Relaxed point defects in Fe21Al2B6 (Fm-3m)

Each is one defect in a periodic cell, named by the atoms that it adds and removes. Nearby atoms may have rearranged, and its site needn't be the most stable one. Unless it was free, the lattice is the bulk crystal's, which may come from another functional.

One interstitial S atom (Al8B24Fe84S, net moment 199.2 μB), relaxed in r2SCAN with the lattice free:
117
Lattice="-0.0199 10.7092 -0.0199 -10.7092 0.0199 -0.0199 0.0199 -0.0199 10.7092" pbc="T T T"
Fe -8.806 1.85 0.018
B -10.665 2.932 0.018
Fe -7.193 3.529 -0.008
Fe -3.517 3.516 0.013
B -8.311 5.363 -0.014
Fe -7.209 7.209 -0.019
Fe -3.53 7.192 -0.008
B -10.712 7.76 -0.03
B -5.364 8.311 -0.014
Fe -1.851 8.805 0.018
Fe -8.868 8.867 -0.026
Fe -10.697 10.696 -0.014
B -7.761 10.712 -0.03
B -2.933 10.664 0.018
Fe -1.784 1.783 0.211
Fe -6.577 1.235 1.218
Fe -4.124 1.216 1.191
Fe -9.453 4.12 1.229
Fe -1.217 4.123 1.191
Fe -9.482 6.592 1.2
Fe -1.236 6.576 1.218
Fe -6.593 9.481 1.2
Fe -4.121 9.453 1.229
Fe -5.37 3.514 1.805
Fe -7.196 5.361 1.823
Fe -3.514 5.369 1.805
Fe -5.362 7.195 1.823
Fe -10.709 8.867 1.815
Fe -8.868 10.708 1.815
Fe -10.665 1.85 1.877
Fe -1.851 10.664 1.877
B -10.697 5.363 2.371
B -5.364 10.696 2.371
Al -8.035 8.034 2.648
Al -2.603 2.602 2.653
Al -7.985 2.703 2.698
Al -2.704 7.984 2.698
B -5.358 5.357 2.908
B -10.712 10.712 2.922
Fe -5.367 1.836 3.455
Fe -10.691 3.529 3.49
Fe -8.86 5.361 3.486
Fe -1.837 5.366 3.455
Fe -10.702 7.209 3.473
Fe -5.362 8.859 3.486
Fe -7.209 10.701 3.473
Fe -3.53 10.69 3.49
Fe -4.077 4.076 3.978
Fe -9.465 1.235 4.106
Fe -6.543 4.15 4.14
Fe -4.151 6.542 4.14
Fe -6.597 6.596 4.086
Fe -9.482 9.481 4.09
Fe -1.236 9.464 4.106
Fe -1.211 1.21 4.186
Fe -5.348 0.014 5.334
Fe -7.228 1.836 5.316
Fe -3.525 1.841 5.28
B -5.39 2.887 5.293
Fe -8.877 3.514 5.313
Fe -1.842 3.524 5.28
Fe -0.014 5.348 5.334
B -7.775 5.357 5.325
B -2.888 5.389 5.293
Fe -8.86 7.195 5.321
Fe -1.837 7.227 5.316
B -5.358 7.774 5.325
B -10.697 8.311 5.319
Fe -7.196 8.859 5.321
Fe -3.514 8.877 5.313
B -8.311 10.696 5.319
B -2.394 0.005 5.361
B -0.006 2.393 5.361
Fe -4.45 4.45 6.232
Fe -6.543 6.542 6.531
Fe -9.492 1.216 6.559
Fe -6.705 4.076 6.606
Fe -4.077 6.704 6.606
Fe -9.453 9.453 6.562
Fe -1.217 9.491 6.559
Fe -1.278 1.277 6.66
Fe -5.402 1.841 7.158
Fe -10.67 3.516 7.166
Fe -8.877 5.369 7.168
Fe -1.842 5.401 7.158
Fe -10.691 7.192 7.152
Fe -5.37 8.877 7.168
Fe -7.193 10.69 7.152
Fe -3.517 10.669 7.166
Al -3.169 3.168 7.514
B -10.665 10.664 7.75
B -5.39 5.389 7.795
Al -7.985 7.984 7.979
Al -8.03 2.602 8.08
Al -2.603 8.029 8.08
B -5.322 0.005 8.289
B -0.006 5.321 8.289
S -1.935 1.934 8.748
Fe -5.402 3.524 8.841
Fe -7.228 5.366 8.846
Fe -3.525 5.401 8.841
Fe -5.367 7.227 8.846
Fe -10.665 8.805 8.832
Fe -8.806 10.664 8.832
Fe -10.471 1.783 8.899
Fe -1.784 10.471 8.899
Fe -4.022 1.277 9.405
Fe -1.278 4.022 9.405
Fe -9.465 6.576 9.447
Fe -6.577 9.464 9.447
Fe -6.497 1.21 9.471
Fe -9.492 4.123 9.465
Fe -1.211 6.496 9.471
Fe -4.124 9.491 9.465
B -5.322 2.393 10.677
Fe -5.348 5.348 10.668
B -2.394 5.321 10.677
